Relaxed point defects in Fe6GeSi (P-6m2)

Each is one defect in a periodic cell, named by the atoms that it adds and removes. Nearby atoms may have rearranged, and its site needn't be the most stable one. Unless it was free, the lattice is the bulk crystal's, which may come from another functional.

One interstitial H atom (Fe12Ge2HSi2, net moment 29.2 μB), relaxed in r2SCAN with the lattice free:
17
Lattice="-2.5559 -4.427 0 5.1118 0 0 0 0 8.4315" pbc="T T T"
Fe -1.252 -3.683 0.028
Fe 1.35 -3.683 0.028
Ge 2.605 -1.456 0.038
Fe 0.049 -1.43 0.028
Fe 2.605 -2.984 2.131
Si 0.049 -2.932 2.136
Fe 1.282 -0.692 2.131
Fe 3.928 -0.692 2.131
Fe -1.214 -3.661 4.215
Fe 1.312 -3.661 4.215
Fe 0.049 -1.474 4.215
Ge 2.605 -1.456 4.246
H -2.507 -4.408 5.27
Si 0.049 -2.932 6.335
Fe 2.605 -2.946 6.378
Fe 1.314 -0.711 6.378
Fe 3.895 -0.711 6.378
